Relaxed point defects in GaIn7Al8As16 (P-4)

Each is one defect in a periodic cell, named by the atoms that it adds and removes. Nearby atoms may have rearranged, and its site needn't be the most stable one. Unless it was free, the lattice is the bulk crystal's, which may come from another functional.

One Al vacancy (Al31As64Ga4In28, charge -2, atomic moments summing to 0.5 μB), relaxed in r2SCAN:
127
Lattice="11.7217 0 0 0 11.7217 0 0 0 23.3808" pbc="T T T"
Ga 0.003 0.003 0.003
Ga 5.86 0.002 -0.001
Al 2.931 2.932 0.006
Al 8.791 2.931 0.007
Ga 0.001 5.861 -0.001
Ga 5.858 5.86 0.004
Al 2.931 8.792 0.006
Al 8.791 8.792 0.006
As 1.553 1.399 1.376
As 7.411 1.397 1.372
As 4.307 4.465 1.376
As 10.172 4.466 1.372
As 1.551 7.256 1.372
As 7.411 7.257 1.371
As 4.31 10.329 1.372
As 10.172 10.328 1.371
Al 2.934 0.004 2.873
Al 8.794 0.003 2.868
In 0.003 2.934 2.866
In 5.859 2.929 2.865
Al 2.927 5.86 2.873
Al 8.789 5.86 2.867
In 0.003 8.795 2.86
In 5.858 8.79 2.86
As 4.388 1.325 4.342
As 10.251 1.324 4.331
As 1.474 4.539 4.342
As 7.332 4.54 4.331
As 4.387 7.184 4.334
As 10.246 7.189 4.328
As 1.474 10.401 4.334
As 7.336 10.397 4.328
Al 0.013 0.017 5.812
In 8.792 2.932 5.837
Al 5.848 5.847 5.812
Al 11.715 5.872 5.811
In 2.93 8.793 5.842
In 8.791 8.793 5.839
Al 5.867 11.714 5.812
In 2.931 2.932 5.86
As 1.298 1.468 7.301
As 7.168 1.466 7.279
As 4.562 4.396 7.3
As 10.414 4.399 7.279
As 1.303 7.332 7.283
As 7.16 7.319 7.281
As 4.558 10.252 7.283
As 10.423 10.267 7.281
In 8.799 0.011 8.77
In 3.028 0.092 8.798
Al 5.79 2.845 8.807
Al 0.071 3.02 8.807
In 2.834 5.772 8.798
In 8.784 5.853 8.77
Al 0.008 8.807 8.773
Al 5.853 8.779 8.773
As 10.273 1.652 10.218
As 7.309 4.212 10.218
As 4.356 7.453 10.207
As 10.259 7.479 10.227
As 1.505 10.133 10.207
As 7.323 10.107 10.227
As 4.209 1.813 10.347
As 1.652 4.051 10.347
In 5.774 0.108 11.547
In 0.086 5.756 11.546
In 0.1 0.09 11.694
Al 8.792 2.932 11.714
In 5.761 5.773 11.694
Al 2.93 8.793 11.703
Al 8.791 8.793 11.683
As 7.452 1.449 13.145
As 1.758 1.585 13.135
As 4.103 4.279 13.135
As 10.132 4.415 13.145
As 1.617 7.28 13.134
As 7.46 7.295 13.141
As 4.243 10.306 13.134
As 10.123 10.291 13.141
Al 2.91 0.03 14.621
Al 8.782 0.012 14.614
In 0.041 2.906 14.578
In 5.82 2.958 14.578
Al 2.951 5.833 14.621
Al 8.8 5.852 14.613
In 0.014 8.778 14.572
In 5.847 8.807 14.572
As 4.423 1.294 16.111
As 10.271 1.303 16.096
As 1.437 4.569 16.111
As 7.312 4.56 16.096
As 4.421 7.173 16.097
As 10.276 7.165 16.092
As 1.44 10.413 16.097
As 7.306 10.42 16.093
In 2.93 2.932 17.516
In 8.791 2.931 17.52
In 2.931 8.793 17.524
In 8.791 8.792 17.522
Al 5.863 0.001 17.599
Al 11.718 -0.001 17.59
Al 5.864 5.864 17.59
Al 11.719 5.863 17.599
As 1.322 1.492 19.048
As 4.539 4.371 19.048
As 7.187 1.492 19.053
As 10.396 4.371 19.053
As 1.32 7.357 19.053
As 7.185 7.354 19.051
As 4.541 10.228 19.054
As 10.398 10.231 19.051
In 2.931 0.002 20.501
In 8.792 0.003 20.507
Al 0 2.93 20.533
Al 5.861 2.933 20.533
In 2.93 5.861 20.501
In 8.79 5.86 20.507
Al 0.001 8.795 20.538
Al 5.86 8.79 20.538
As 4.454 1.546 22.01
As 10.318 1.546 22.015
As 1.407 4.317 22.01
As 7.265 4.317 22.015
As 4.453 7.403 22.014
As 10.316 7.406 22.012
As 1.407 10.181 22.014
As 7.267 10.179 22.013

One In vacancy (Al32As64Ga4In27, charge -3), loosely relaxed in r2SCAN:
127
Lattice="11.7217 0 0 0 11.7217 0 0 0 23.3808" pbc="T T T"
Al 8.791 8.792 0.029
Ga 0.013 0.013 0.058
Ga 5.862 0.001 0.054
Al 2.931 2.931 0.058
Al 8.791 2.93 0.065
Ga 5.848 5.849 0.057
Ga -0.001 5.86 0.054
Al 2.931 8.792 0.06
As 1.556 1.396 1.414
As 7.384 1.415 1.417
As 10.198 4.446 1.417
As 4.306 4.466 1.414
As 1.558 7.241 1.412
As 7.415 7.259 1.387
As 4.303 10.342 1.413
As 10.168 10.324 1.387
Al 8.789 0.009 2.88
Al 8.794 5.852 2.88
In 0.007 8.794 2.887
In 5.855 8.79 2.887
Al 2.997 0.072 2.973
In 5.752 2.854 2.986
In 0.109 3.008 2.984
Al 2.865 5.79 2.971
As 10.268 1.321 4.319
As 7.316 4.541 4.319
As 4.395 7.174 4.34
As 10.268 7.16 4.34
As 1.467 10.409 4.34
As 7.316 10.423 4.341
As 4.151 1.529 4.557
As 1.711 4.334 4.555
Al 5.761 0.084 5.714
Al 0.101 5.778 5.714
In 8.792 2.931 5.788
In 2.932 8.792 5.815
In 8.793 8.792 5.796
Al 0.043 0.064 5.851
Al 5.819 5.798 5.851
As 1.44 1.658 7.038
As 4.424 4.202 7.038
As 7.148 1.475 7.248
As 10.438 4.387 7.248
As 1.309 7.303 7.263
As 7.157 7.335 7.26
As 10.428 10.249 7.261
As 4.556 10.28 7.263
In 2.846 0.108 8.578
Al 0.053 2.841 8.643
Al 5.811 3.021 8.644
In 3.019 5.753 8.578
In 8.78 0.008 8.676
In 8.806 5.854 8.675
Al 0.016 8.78 8.725
Al 5.848 8.803 8.725
As 4.378 1.642 10.156
As 10.246 1.623 10.179
As 1.486 4.22 10.155
As 7.341 4.238 10.179
As 4.363 7.463 10.163
As 10.247 7.482 10.198
As 1.501 10.121 10.162
As 7.339 10.101 10.198
In 5.839 0.024 11.598
Al 2.932 2.932 11.645
In 0.025 5.837 11.598
In 5.864 5.869 11.61
Al 2.932 8.792 11.639
In 0.001 11.714 11.61
Al 8.794 2.931 11.655
Al 8.793 8.792 11.669
As 1.624 1.45 13.134
As 7.48 1.451 13.133
As 4.241 4.413 13.135
As 10.106 4.411 13.133
As 1.624 7.313 13.128
As 7.482 7.314 13.143
As 4.24 10.271 13.128
As 10.104 10.27 13.143
Al 8.789 0.002 14.621
In 0.003 2.928 14.585
In 5.86 2.932 14.585
Al 2.932 5.864 14.619
Al 8.795 5.859 14.621
In 0.005 8.785 14.588
In 5.858 8.798 14.587
Al 2.931 11.719 14.619
As 4.412 1.304 16.099
As 10.273 1.306 16.098
As 1.449 4.558 16.099
As 7.311 4.556 16.098
As 4.413 7.167 16.099
As 10.274 7.164 16.101
As 1.449 10.416 16.099
As 7.31 10.419 16.101
Al -0.001 0 17.606
Al 5.86 0.001 17.608
In 2.931 2.931 17.553
In 8.791 2.931 17.551
Al 0.001 5.86 17.608
Al 5.862 5.861 17.605
In 2.93 8.792 17.552
In 8.792 8.792 17.552
As 1.321 1.485 19.066
As 7.184 1.487 19.064
As 4.54 4.377 19.066
As 10.398 4.375 19.064
As 1.325 7.346 19.065
As 7.184 7.347 19.065
As 4.536 10.237 19.064
As 10.4 10.236 19.065
In 2.931 0 20.556
In 8.794 0.003 20.552
Al 5.864 2.931 20.566
Al 11.719 2.931 20.565
In 2.93 5.861 20.556
In 8.789 5.859 20.552
Al 0.003 8.792 20.562
Al 5.858 8.791 20.562
As 4.459 1.549 22.038
As 10.316 1.548 22.044
As 1.402 4.312 22.037
As 7.267 4.313 22.045
As 4.458 7.412 22.043
As 10.322 7.405 22.033
As 1.403 10.172 22.043
As 7.261 10.178 22.032

One In vacancy (Al32As64Ga4In27, charge -2, atomic moments summing to 0.5 μB), relaxed in r2SCAN:
127
Lattice="11.7217 0 0 0 11.7217 0 0 0 23.3808" pbc="T T T"
Ga 0.018 0.015 0.047
Ga 5.862 0.001 0.036
Al 2.93 2.931 0.048
Al 8.79 2.931 0.042
Ga 5.845 5.845 0.049
Ga -0.001 5.86 0.036
Al 2.931 8.794 0.038
Al 8.792 8.792 0.02
As 1.557 1.404 1.416
As 7.393 1.41 1.398
As 10.191 4.449 1.395
As 4.302 4.46 1.416
As 1.561 7.242 1.39
As 7.411 7.257 1.381
As 4.301 10.345 1.395
As 10.173 10.327 1.382
Al 8.789 0.009 2.869
Al 2.842 5.779 2.947
Al 8.797 5.853 2.866
In 0.008 8.785 2.865
In 5.853 8.797 2.866
Al 3.014 0.085 2.952
In 5.75 2.83 2.955
In 0.112 3.035 2.957
As 10.27 1.344 4.298
As 7.319 4.516 4.296
As 4.371 7.172 4.312
As 10.259 7.169 4.336
As 1.485 10.411 4.314
As 7.321 10.416 4.336
As 1.694 4.347 4.549
As 4.169 1.522 4.553
Al 5.768 0.077 5.695
Al 0.091 5.784 5.689
Al 0.048 0.062 5.774
In 8.795 2.931 5.795
Al 5.821 5.806 5.762
In 2.931 8.793 5.808
In 8.791 8.793 5.788
As 1.395 1.591 7.15
As 7.145 1.461 7.242
As 4.487 4.29 7.166
As 10.443 4.399 7.24
As 1.296 7.305 7.245
As 7.143 7.307 7.255
As 4.565 10.277 7.251
As 10.443 10.272 7.253
In 2.888 0.062 8.629
In 2.962 5.803 8.636
In 8.786 0.011 8.683
Al 0.027 2.892 8.687
Al 5.84 2.958 8.694
In 8.803 5.847 8.683
Al 0.02 8.786 8.72
Al 5.843 8.794 8.72
As 4.381 1.625 10.182
As 10.243 1.623 10.194
As 1.478 4.23 10.182
As 7.341 4.237 10.194
As 4.37 7.47 10.183
As 10.244 7.488 10.191
As 1.493 10.112 10.182
As 7.34 10.095 10.19
In 5.852 0.004 11.628
In 0.011 5.855 11.626
In 5.859 5.862 11.632
In 0.005 11.72 11.631
Al 2.932 2.931 11.664
Al 8.794 2.931 11.678
Al 2.93 8.791 11.665
Al 8.792 8.792 11.676
As 7.48 1.449 13.145
As 1.623 1.455 13.145
As 4.239 4.407 13.146
As 10.106 4.413 13.146
As 1.62 7.314 13.144
As 7.481 7.313 13.147
As 4.241 10.267 13.144
As 10.103 10.27 13.147
Al 2.93 0 14.629
Al 8.792 0.001 14.632
In 0.003 2.932 14.601
In 5.86 2.929 14.6
Al 2.932 5.862 14.63
Al 8.792 5.86 14.632
In 0.002 8.79 14.602
In 5.86 8.793 14.603
As 4.412 1.304 16.102
As 10.274 1.306 16.101
As 1.45 4.557 16.103
As 7.309 4.555 16.101
As 4.412 7.166 16.102
As 10.274 7.166 16.103
As 1.45 10.417 16.102
As 7.31 10.417 16.104
Al 0.002 0.002 17.607
Al 5.861 0.001 17.609
In 2.931 2.93 17.555
In 8.792 2.931 17.552
Al 0.001 5.861 17.609
Al 5.861 5.86 17.607
In 2.931 8.792 17.553
In 8.792 8.791 17.555
As 1.323 1.487 19.062
As 7.186 1.488 19.059
As 4.538 4.376 19.061
As 10.398 4.373 19.059
As 1.326 7.347 19.059
As 7.184 7.346 19.06
As 4.536 10.236 19.06
As 10.4 10.237 19.059
In 2.931 0.001 20.545
In 8.795 0.004 20.542
In 2.932 5.862 20.546
In 8.789 5.857 20.542
Al 0 2.932 20.558
Al 5.861 2.93 20.556
Al 0.004 8.793 20.553
Al 5.859 8.79 20.554
As 4.457 1.549 22.029
As 10.321 1.547 22.036
As 1.405 4.313 22.029
As 7.262 4.316 22.033
As 4.462 7.407 22.035
As 10.321 7.406 22.023
As 1.402 10.177 22.032
As 7.263 10.177 22.023

One interstitial As atom (Al32As65Ga4In28, charge +1), loosely relaxed in r2SCAN:
129
Lattice="11.7217 0 0 0 11.7217 0 0 0 23.3808" pbc="T T T"
As 10.29 4.456 1.231
As 7.435 1.366 1.312
As 4.302 4.484 1.319
As 1.548 7.27 1.316
As 7.43 7.295 1.304
As 4.291 10.395 1.31
As 1.553 1.409 1.361
As 10.175 10.34 1.362
Al 8.964 5.906 2.626
In 5.848 2.898 2.711
In 5.872 8.886 2.715
In 0.003 2.939 2.834
Al 2.903 5.861 2.784
In 0.036 8.823 2.812
Al 2.937 0.038 2.858
Al 8.799 0.01 2.854
As 7.558 4.481 3.939
As 4.311 7.322 4.17
As 10.233 1.347 4.333
As 4.411 1.369 4.326
As 1.475 4.564 4.318
As 10.293 7.17 4.266
As 1.477 10.423 4.33
As 7.303 10.413 4.318
Al 6.095 6.031 5.053
In 8.785 8.748 5.706
Al 5.84 0.012 5.805
In 2.866 2.907 5.795
In 8.739 2.978 5.798
Al 11.713 5.856 5.793
In 2.91 8.821 5.846
Al 11.672 11.7 5.792
As 6.322 4.892 7.07
As 1.252 1.439 7.29
As 7.098 1.506 7.292
As 10.389 4.408 7.281
As 1.261 7.354 7.278
As 10.331 10.222 7.268
As 4.531 10.272 7.292
As 7.122 7.295 7.368
As 4.149 4.157 7.754
In 8.732 0.008 8.74
Al 11.669 2.916 8.769
Al 5.773 8.807 8.808
Al 11.673 8.806 8.774
In 2.889 11.717 8.778
In 8.845 5.849 8.867
Al 5.8 2.811 8.981
In 2.718 5.979 8.96
As 10.204 1.6 10.232
As 1.437 10.09 10.239
As 7.312 10.074 10.23
As 1.368 4.199 10.313
As 7.326 4.216 10.315
As 4.357 7.491 10.304
As 10.276 7.49 10.299
As 4.347 1.482 10.378
In 5.84 5.837 11.749
Al 8.768 8.784 11.732
In 11.685 11.711 11.705
Al 2.889 2.899 11.754
Al 8.771 2.888 11.766
In 11.666 5.826 11.797
Al 2.878 8.794 11.757
In 5.846 11.609 11.797
As 1.576 1.434 13.204
As 7.458 1.412 13.205
As 4.203 4.382 13.194
As 10.054 4.361 13.236
As 1.594 7.298 13.206
As 7.463 7.312 13.193
As 10.073 10.255 13.189
As 4.198 10.205 13.252
In 5.836 2.907 14.643
In 11.7 2.906 14.679
Al 2.911 5.846 14.68
Al 8.76 5.85 14.68
In 5.845 8.75 14.687
In 11.693 8.781 14.651
Al 2.901 11.711 14.681
Al 8.777 11.7 14.686
As 4.391 1.29 16.127
As 10.248 1.285 16.144
As 1.433 4.545 16.132
As 7.281 4.542 16.117
As 4.391 7.134 16.145
As 10.252 7.151 16.125
As 1.425 10.405 16.126
As 7.293 10.402 16.135
In 2.924 2.926 17.561
In 8.775 2.933 17.557
Al 5.858 5.845 17.623
Al 11.71 5.858 17.621
In 2.917 8.789 17.555
In 8.782 8.782 17.563
Al 5.848 11.719 17.622
Al 11.711 11.711 17.622
As 1.319 1.479 19.049
As 7.176 1.489 19.055
As 4.546 4.361 19.051
As 10.389 4.368 19.056
As 1.316 7.349 19.056
As 7.178 7.337 19.056
As 4.526 10.228 19.054
As 10.392 10.226 19.052
In 2.929 0.003 20.505
In 8.801 0.009 20.491
Al 0.007 2.929 20.518
Al 5.864 2.935 20.534
In 2.96 5.876 20.477
In 8.796 5.866 20.508
Al 0.003 8.801 20.526
Al 5.864 8.792 20.521
As 1.448 4.316 21.945
As 10.334 1.539 21.989
As 4.456 1.555 21.991
As 7.273 4.318 22.005
As 4.461 7.421 21.998
As 10.327 7.416 21.985
As 1.4 10.189 22.001
As 7.273 10.186 21.972
Ga 5.87 0.009 23.312
Al 8.815 2.928 23.343
Ga 0.066 5.869 23.27
Ga 5.872 5.877 23.338
Al 8.81 8.825 23.335
Ga 0.005 0.007 23.369
Al 2.926 2.933 23.35
Al 2.935 8.813 23.354

One interstitial As atom (Al32As65Ga4In28, charge +3), relaxed in r2SCAN:
129
Lattice="11.7217 0 0 0 11.7217 0 0 0 23.3808" pbc="T T T"
Al 2.931 2.931 -0.002
Al 8.789 2.932 -0.001
Al 8.792 8.789 -0.001
As 1.552 1.394 1.353
As 7.412 1.393 1.355
As 4.308 4.467 1.356
As 10.166 4.471 1.355
As 7.416 7.249 1.356
As 1.552 7.253 1.356
As 4.307 10.327 1.352
As 10.17 10.327 1.354
Al 2.93 -0.001 2.827
Al 8.791 -0.001 2.827
In 5.865 2.934 2.808
In 11.72 2.934 2.802
Al 2.93 5.86 2.832
Al 8.791 5.86 2.842
In 5.861 8.787 2.802
In 11.717 8.786 2.808
As 4.394 1.32 4.293
As 10.251 1.325 4.292
As 1.459 4.547 4.297
As 7.327 4.539 4.308
As 4.401 7.174 4.297
As 10.255 7.182 4.309
As 1.466 10.4 4.293
As 7.33 10.396 4.291
Al 5.867 0 5.729
Al 11.715 -0.001 5.729
In 2.934 2.939 5.725
In 8.807 2.941 5.749
In 2.926 8.781 5.726
In 8.775 8.78 5.749
Al 5.865 5.863 5.76
Al 11.717 5.858 5.76
As 1.267 1.512 7.208
As 7.172 1.459 7.223
As 4.538 4.39 7.24
As 1.322 7.331 7.24
As 4.595 10.209 7.208
As 10.409 10.261 7.223
As 10.419 4.392 7.255
As 7.164 7.329 7.255
In 2.931 0 8.488
Al 5.947 2.995 8.637
Al 11.633 8.726 8.638
In 8.791 0 8.668
Al 11.719 2.943 8.732
In 2.93 5.861 8.695
In 8.791 5.86 8.688
Al 5.865 8.777 8.732
As 4.403 1.626 10.226
As 10.204 1.651 10.174
As 7.33 4.245 10.207
As 1.471 4.251 10.194
As 4.391 7.469 10.194
As 10.252 7.476 10.208
As 1.458 10.094 10.226
As 7.378 10.07 10.174
As 2.926 0 11.632
In 11.511 0.001 11.688
Al 8.781 2.946 11.691
Al 2.933 3.054 11.716
In 0.011 5.865 11.665
In 5.851 5.856 11.665
Al 2.93 8.666 11.717
Al 8.8 8.775 11.691
In 6.069 11.719 11.689
As 10.09 4.427 13.134
As 7.491 7.294 13.135
As 1.589 1.488 13.219
As 7.518 1.507 13.218
As 4.267 4.424 13.198
As 1.594 7.296 13.198
As 4.271 10.233 13.219
As 10.064 10.214 13.219
Al 8.79 -0.001 14.678
In 5.862 2.948 14.684
Al 2.93 5.859 14.663
Al 8.791 5.86 14.664
In -0.001 8.771 14.684
Al 2.93 -0.001 14.786
In 11.574 3.049 14.784
In 6.005 8.672 14.783
As 1.474 4.564 16.144
As 7.324 4.564 16.131
As 4.385 7.156 16.144
As 10.258 7.156 16.13
As 4.423 1.325 16.155
As 10.257 1.281 16.153
As 1.437 10.395 16.155
As 7.324 10.438 16.152
In 2.926 2.928 17.619
In 8.779 2.938 17.61
Al 5.868 5.854 17.643
Al 11.713 5.866 17.644
In 2.934 8.792 17.62
In 8.802 8.783 17.61
Al 0.008 -0.001 17.661
Al 5.853 0 17.66
As 1.323 1.483 19.085
As 7.184 1.481 19.081
As 4.538 4.379 19.075
As 10.4 4.374 19.074
As 1.322 7.34 19.075
As 7.181 7.345 19.073
As 4.538 10.238 19.084
As 10.399 10.239 19.08
In 2.93 5.86 20.548
In 8.791 5.861 20.543
In 8.791 -0.001 20.552
Al 5.86 2.932 20.558
Al 11.719 2.932 20.562
Al 0 8.788 20.558
Al 5.863 8.788 20.561
In 2.93 11.72 20.553
As 4.459 1.546 22.019
As 10.318 1.546 22.021
As 1.401 4.316 22.019
As 7.263 4.316 22.016
As 4.459 7.405 22.02
As 10.319 7.405 22.017
As 1.4 10.174 22.019
As 7.263 10.174 22.021
Ga -0.001 0 23.376
Ga 5.861 -0.001 23.376
Ga -0.001 5.862 23.376
Ga 5.861 5.859 23.376
Al 2.928 8.789 23.378

One interstitial As atom (Al32As65Ga4In28, charge -1), loosely relaxed in r2SCAN:
129
Lattice="11.7217 0 0 0 11.7217 0 0 0 23.3808" pbc="T T T"
Al 2.923 2.896 0.041
Ga 5.908 5.921 0.031
Al 2.927 8.817 0.004
Ga 5.864 11.719 0.002
As 1.85 0.583 0.533
As 4.372 4.529 1.319
As 10.122 4.501 1.348
As 7.398 1.407 1.381
As 1.555 7.26 1.37
As 7.45 7.279 1.38
As 4.361 10.309 1.411
As 10.077 10.278 1.388
As 2.086 2.319 2.293
Al 2.937 0.063 2.827
In 0.014 8.815 2.831
Al 8.755 0.01 2.872
In 5.833 2.947 2.862
Al 2.948 5.861 2.858
Al 8.792 5.889 2.877
In 5.911 8.799 2.862
In 11.534 3.144 3.049
As 7.334 4.557 4.339
As 4.414 7.197 4.333
As 10.276 7.202 4.343
As 1.471 10.451 4.297
As 4.499 1.265 4.41
As 10.209 1.32 4.364
As 7.359 10.4 4.379
As 1.471 4.691 4.463
Al 0.016 0.022 5.8
In 2.964 2.93 5.761
In 8.778 2.961 5.84
Al 5.87 5.879 5.811
In 2.952 8.841 5.772
In 8.824 8.799 5.827
Al 5.952 0.016 5.885
Al 0.014 5.974 5.897
As 1.321 1.497 7.268
As 4.572 4.397 7.284
As 10.43 4.424 7.297
As 7.18 7.348 7.29
As 1.344 7.427 7.331
As 4.581 10.262 7.296
As 10.442 10.275 7.297
As 7.218 1.494 7.36
In 2.943 0.02 8.727
In 2.955 5.883 8.73
In 8.839 0.014 8.781
Al 0.02 2.951 8.76
Al 5.872 2.959 8.785
In 8.798 5.879 8.754
Al 0.02 8.844 8.803
Al 5.873 8.801 8.774
As 4.392 1.637 10.23
As 10.282 1.647 10.25
As 1.495 4.262 10.221
As 7.35 4.261 10.247
As 4.4 7.495 10.24
As 10.259 7.504 10.234
As 7.353 10.111 10.236
As 1.498 10.141 10.252
In 0.019 0.021 11.71
In 5.869 0.012 11.685
Al 2.941 2.947 11.705
Al 8.804 2.943 11.715
In 0.012 5.873 11.684
In 5.873 5.878 11.699
Al 2.942 8.803 11.715
Al 8.802 8.803 11.717
As 1.641 1.472 13.176
As 7.49 1.466 13.174
As 4.25 4.416 13.172
As 10.114 4.415 13.174
As 1.63 7.326 13.175
As 7.494 7.331 13.179
As 4.252 10.276 13.175
As 10.112 10.276 13.178
In 0.01 2.931 14.629
In 5.863 2.936 14.635
In 0.005 8.793 14.639
In 5.865 8.796 14.636
Al 2.932 0.004 14.656
Al 8.795 0.005 14.657
Al 2.939 5.865 14.656
Al 8.796 5.865 14.654
As 4.399 1.315 16.11
As 10.288 1.3 16.109
As 1.467 4.542 16.105
As 7.314 4.564 16.114
As 4.417 7.169 16.116
As 10.278 7.159 16.113
As 1.457 10.417 16.12
As 7.307 10.428 16.113
In 8.806 2.931 17.54
In 8.783 8.787 17.543
Al 5.837 0.002 17.601
In 2.93 2.927 17.587
Al 0.008 5.829 17.59
Al 5.86 5.861 17.619
In 2.937 8.79 17.571
Al 0.005 11.717 17.622
As 7.17 1.501 19.003
As 10.406 4.365 19.049
As 1.348 7.281 19.023
As 10.39 10.219 19.039
As 1.322 1.477 19.082
As 4.542 4.377 19.071
As 7.183 7.352 19.055
As 4.522 10.255 19.063
Al 5.908 2.944 20.533
In 8.801 5.859 20.507
Al 11.712 8.705 20.458
Al 5.841 8.795 20.529
In 8.727 11.701 20.457
In 2.918 0.004 20.592
Al 11.704 2.913 20.555
In 2.934 5.838 20.573
As 10.194 1.554 21.943
As 1.354 10.06 21.919
As 4.515 1.577 22.001
As 1.389 4.277 22.048
As 7.269 4.358 22.006
As 4.465 7.422 22.021
As 10.317 7.396 21.999
As 7.252 10.169 22
Ga 11.444 11.595 23.233
Al 8.745 2.939 23.378
Ga 0.005 5.865 23.378
Al 8.77 8.773 23.362

One interstitial As atom (Al32As65Ga4In28, charge -3), relaxed in r2SCAN:
129
Lattice="11.7217 0 0 0 11.7217 0 0 0 23.3808" pbc="T T T"
Al 8.83 2.93 0.039
Ga 5.888 5.834 0.004
Al 2.946 8.774 0.007
As 1.567 1.373 1.291
As 7.325 1.39 1.271
As 10.193 4.552 1.305
As 10.211 10.262 1.273
As 4.311 4.452 1.353
As 1.564 7.265 1.37
As 7.388 7.263 1.367
As 4.29 10.296 1.374
In 10.879 2.128 2.233
Al 8.929 0.141 2.625
Al 2.918 0.024 2.832
Al 8.825 5.882 2.83
In 5.857 2.905 2.851
Al 2.909 5.817 2.861
In 5.81 8.744 2.922
In -0.001 8.799 2.871
As 7.352 10.386 4.245
As 4.397 1.312 4.349
As 7.349 4.556 4.295
As 1.443 10.471 4.325
As 1.512 4.53 4.4
As 4.321 7.137 4.365
As 10.273 7.176 4.36
As 11.482 2.605 4.667
As 9.438 0.541 4.922
Al 0.027 0.251 5.721
In 8.926 3.01 5.732
Al 5.946 0.005 5.78
Al 0.065 5.865 5.838
Al 5.896 5.874 5.804
In 2.908 8.853 5.813
In 8.852 8.876 5.812
In 2.993 2.97 5.869
As 7.167 1.556 7.297
As 4.638 4.412 7.338
As 1.324 7.378 7.327
As 7.214 7.36 7.277
As 4.594 10.275 7.281
As 10.556 10.273 7.31
As 1.41 1.471 7.392
As 10.427 4.471 7.382
In 8.827 0.018 8.642
In 2.967 5.886 8.721
Al 5.89 8.802 8.747
In 3.004 0.002 8.807
Al 5.885 2.923 8.826
Al 0.038 2.955 8.778
In 8.814 5.918 8.798
Al 0.016 8.803 8.832
As 10.258 1.633 10.218
As 1.521 4.265 10.246
As 4.413 7.504 10.238
As 7.379 10.121 10.205
As 4.426 1.634 10.309
As 7.362 4.261 10.268
As 10.271 7.513 10.307
As 1.523 10.097 10.278
In 0.015 0.018 11.659
Al 2.946 2.945 11.732
Al 8.825 2.938 11.708
In 0.032 5.863 11.693
In 5.874 5.874 11.688
Al 2.966 8.792 11.734
Al 8.799 8.828 11.724
In 5.919 11.716 11.689
As 1.631 1.464 13.18
As 7.519 1.465 13.187
As 4.256 4.422 13.192
As 10.126 4.411 13.183
As 1.649 7.32 13.194
As 7.496 7.334 13.182
As 4.276 10.277 13.186
As 10.121 10.294 13.182
Al 2.948 0.009 14.649
In 0.015 2.933 14.633
In 5.881 2.935 14.626
Al 8.808 5.87 14.649
In 0.014 8.802 14.624
In 5.879 8.797 14.643
Al 8.814 0.012 14.664
Al 2.947 5.865 14.67
As 4.429 1.309 16.113
As 10.284 1.317 16.117
As 1.466 4.552 16.116
As 7.327 4.565 16.112
As 4.427 7.17 16.12
As 10.288 7.169 16.111
As 1.464 10.428 16.112
As 7.334 10.422 16.117
Al 0.006 0.012 17.604
In 2.946 2.93 17.563
In 8.8 2.934 17.562
Al 0.01 5.851 17.604
Al 5.874 5.865 17.613
In 2.939 8.794 17.555
In 8.806 8.79 17.565
Al 5.879 11.72 17.608
As 1.325 1.492 19.043
As 7.194 1.485 19.048
As 4.55 4.38 19.048
As 10.408 4.373 19.049
As 1.336 7.333 19.032
As 4.557 10.231 19.04
As 10.401 10.255 19.041
As 7.196 7.344 19.052
In 8.794 0.007 20.545
Al 0.006 2.932 20.547
Al 5.866 2.926 20.529
In 8.789 5.839 20.528
In 2.941 5.862 20.53
Al 5.871 8.787 20.542
Al 11.717 8.779 20.491
In 2.931 11.712 20.492
As 1.448 10.104 21.931
As 10.345 1.531 22.004
As 4.426 1.555 21.956
As 1.399 4.34 22.005
As 7.276 4.285 21.997
As 4.481 7.392 22.012
As 10.309 7.422 21.953
As 7.243 10.184 22.009
Ga 0.081 11.652 23.308
Al 2.916 2.926 23.366
Ga 11.715 5.918 23.372
Al 8.773 8.761 23.359
Ga 5.768 11.718 23.37
